Relaxed point defects in RbGeOF (Pna21)

Each is one defect in a periodic cell, named by the atoms that it adds and removes. Nearby atoms may have rearranged, and its site needn't be the most stable one. Unless it was free, the lattice is the bulk crystal's, which may come from another functional.

Ga in place of one Ge atom (F16GaGe15O16Rb16, charge -1), relaxed in r2SCAN+rVV10:
64
Lattice="0 0 -10.7002 10.2477 0 -5.3501 0 -12.8373 0" pbc="T T T"
F 6.559 -8.491 -14.049
F 9.212 -10.7 -13.918
O 6.986 -3.772 -13.458
Rb 6.627 -11.271 -13.435
Rb 9.196 -7.991 -13.442
O 9.554 -2.641 -13.44
Ge 8.749 -4.302 -13.321
Ge 6.188 -2.106 -13.327
F 3.615 -4.285 -11.398
F 8.729 -4.295 -11.391
F 6.17 -2.126 -11.395
O 8.406 -9.046 -10.867
Ge 9.171 -10.728 -10.767
O 5.876 -10.207 -10.825
Ge 4.103 -10.695 -10.669
O 0.807 -10.151 -10.738
O 3.372 -9.003 -10.729
Ge 6.646 -8.53 -10.722
Ge 1.568 -8.525 -10.638
Rb 1.058 -4.938 -10.619
Rb 6.166 -4.922 -10.643
Rb 3.604 -1.487 -10.637
Rb 8.733 -1.495 -10.641
F 9.171 -10.747 -8.838
F 6.666 -8.507 -8.786
F 4.145 -10.746 -8.732
F 1.583 -8.454 -8.684
Rb 1.528 -11.277 -8.059
O 1.863 -3.786 -8.101
O 6.983 -3.788 -8.12
O 9.555 -2.67 -8.135
O 4.425 -2.644 -8.121
Ge 3.628 -4.309 -7.974
Ge 8.745 -4.328 -8.001
Ge 1.071 -2.116 -7.971
Ge 6.191 -2.118 -7.988
Rb 6.699 -11.263 -7.868
Rb 4.139 -7.968 -7.942
Rb 9.194 -8.039 -7.884
F 8.749 -4.335 -6.073
F 6.171 -2.135 -6.059
F 3.62 -4.291 -6.043
F 1.061 -2.121 -6.039
O 0.691 -10.201 -5.507
O 3.205 -9.029 -5.451
O 5.733 -10.162 -5.428
O 8.308 -9.058 -5.423
Ge 1.437 -8.524 -5.353
Ga 9.204 -10.809 -5.258
Ge 3.987 -10.7 -5.322
Ge 6.602 -8.511 -5.303
Rb 1.042 -4.914 -5.302
Rb 6.179 -4.899 -5.279
Rb 3.614 -1.496 -5.286
Rb 8.746 -1.547 -5.287
F 3.976 -10.736 -3.385
F 1.45 -8.523 -3.418
O 1.873 -3.804 -2.785
O 4.425 -2.641 -2.767
Rb 4.008 -7.968 -2.637
Ge 3.637 -4.31 -2.629
Ge 1.068 -2.142 -2.633
Rb 1.42 -11.29 -2.55
F 1.068 -2.204 -0.706

Ga in place of one Ge atom (F16GaGe15O16Rb16, charge +1), loosely relaxed in r2SCAN+rVV10:
64
Lattice="0 0 -10.7002 10.2477 0 -5.3501 0 -12.8373 0" pbc="T T T"
F 9.078 -11.429 -14.572
F 6.682 -8.67 -14.038
O 6.965 -3.764 -13.469
O 9.526 -2.592 -13.469
Rb 6.561 -11.399 -13.4
Ge 8.735 -4.255 -13.392
Ge 6.15 -2.109 -13.376
Rb 9.195 -7.747 -13.336
F 8.74 -4.345 -11.458
F 3.592 -4.288 -11.415
F 6.144 -2.081 -11.446
Ge 9.162 -10.695 -10.759
O 0.915 -10.163 -10.797
O 5.901 -10.184 -10.816
O 8.45 -9.051 -10.786
O 3.407 -8.93 -10.752
Ge 4.106 -10.651 -10.71
Ge 1.632 -8.458 -10.668
Ge 6.631 -8.506 -10.682
Rb 1.023 -4.805 -10.653
Rb 6.153 -4.848 -10.672
Rb 8.699 -1.588 -10.677
Rb 3.6 -1.516 -10.653
F 4.092 -10.711 -8.787
F 6.714 -8.521 -8.767
F 1.505 -8.509 -8.738
O 6.971 -3.738 -8.158
O 9.542 -2.579 -8.155
Rb 1.533 -11.358 -8.098
O 1.834 -3.765 -8.111
O 4.401 -2.63 -8.118
Rb 6.636 -11.32 -8.026
Rb 4.121 -7.906 -7.964
Ge 3.601 -4.294 -8.019
Ge 8.737 -4.226 -7.989
Ge 1.052 -2.094 -7.999
Ge 6.16 -2.08 -8.023
Rb 9.214 -7.719 -7.935
F 9.071 -11.611 -6.741
F 3.607 -4.331 -6.088
F 8.722 -4.165 -6.064
F 1.036 -2.082 -6.069
F 6.197 -2.062 -6.099
O 0.66 -10.3 -5.492
O 5.825 -10.19 -5.473
O 3.219 -9.093 -5.494
O 8.352 -8.939 -5.491
Ge 4.059 -10.747 -5.385
Ga 9.377 -10.405 -5.375
Ge 1.473 -8.577 -5.36
Ge 6.569 -8.515 -5.262
Rb 1.049 -4.845 -5.313
Rb 6.169 -4.81 -5.314
Rb 3.613 -1.554 -5.325
Rb 8.748 -1.352 -5.307
F 4.019 -10.744 -3.461
F 1.4 -8.688 -3.447
O 1.828 -3.782 -2.767
O 4.396 -2.659 -2.797
Rb 4.043 -7.948 -2.719
Ge 1.069 -2.097 -2.675
Rb 1.497 -11.416 -2.617
Ge 3.59 -4.314 -2.64
F 1.047 -2.058 -0.746

Ga in place of one Ge atom (F16GaGe15O16Rb16, atomic moments summing to 0.5 μB), loosely relaxed in r2SCAN+rVV10:
64
Lattice="0 0 -10.7002 10.2477 0 -5.3501 0 -12.8373 0" pbc="T T T"
F 9.065 -11.536 -14.659
F 6.702 -8.632 -14.095
O 6.972 -3.776 -13.466
O 9.534 -2.621 -13.475
Ge 8.74 -4.281 -13.359
Ge 6.171 -2.111 -13.37
Rb 6.646 -11.339 -13.328
Rb 9.196 -7.851 -13.256
F 8.736 -4.311 -11.428
F 3.591 -4.244 -11.403
F 6.158 -2.085 -11.439
O 0.89 -10.186 -10.844
O 5.856 -10.163 -10.793
O 8.402 -8.972 -10.775
O 3.362 -8.937 -10.753
Ge 4.074 -10.654 -10.701
Ge 9.176 -10.683 -10.658
Ge 1.588 -8.477 -10.707
Ge 6.629 -8.489 -10.662
Rb 6.15 -4.85 -10.664
Rb 1.02 -4.84 -10.658
Rb 3.593 -1.476 -10.659
Rb 8.72 -1.474 -10.675
F 4.033 -10.733 -8.773
F 1.457 -8.504 -8.774
F 6.629 -8.502 -8.72
O 6.972 -3.75 -8.151
O 9.551 -2.612 -8.182
Rb 6.665 -11.285 -8.082
Rb 9.196 -7.822 -8.051
O 1.846 -3.771 -8.123
O 4.409 -2.63 -8.134
Rb 1.42 -11.304 -8.02
Rb 4.055 -7.935 -7.974
Ge 3.613 -4.293 -8.016
Ge 8.736 -4.253 -7.992
Ge 1.053 -2.102 -8.005
Ge 6.173 -2.085 -8.023
F 9.052 -11.732 -6.733
F 3.615 -4.314 -6.084
F 8.726 -4.169 -6.067
F 1.047 -2.092 -6.074
F 6.188 -2.088 -6.096
O 8.355 -8.992 -5.551
O 0.725 -10.168 -5.48
O 5.841 -10.221 -5.478
Ge 4.064 -10.741 -5.362
Ga 9.358 -10.472 -5.427
O 3.293 -9.056 -5.439
Ge 1.531 -8.523 -5.325
Ge 6.581 -8.542 -5.323
Rb 1.05 -4.854 -5.309
Rb 6.178 -4.845 -5.316
Rb 3.617 -1.525 -5.32
Rb 8.739 -1.364 -5.301
F 4.058 -10.761 -3.432
F 1.5 -8.542 -3.384
Rb 1.416 -11.339 -2.758
O 1.845 -3.784 -2.775
O 4.412 -2.652 -2.799
Rb 4.113 -7.968 -2.673
Ge 1.068 -2.104 -2.677
Ge 3.606 -4.307 -2.63
F 1.038 -2.088 -0.748
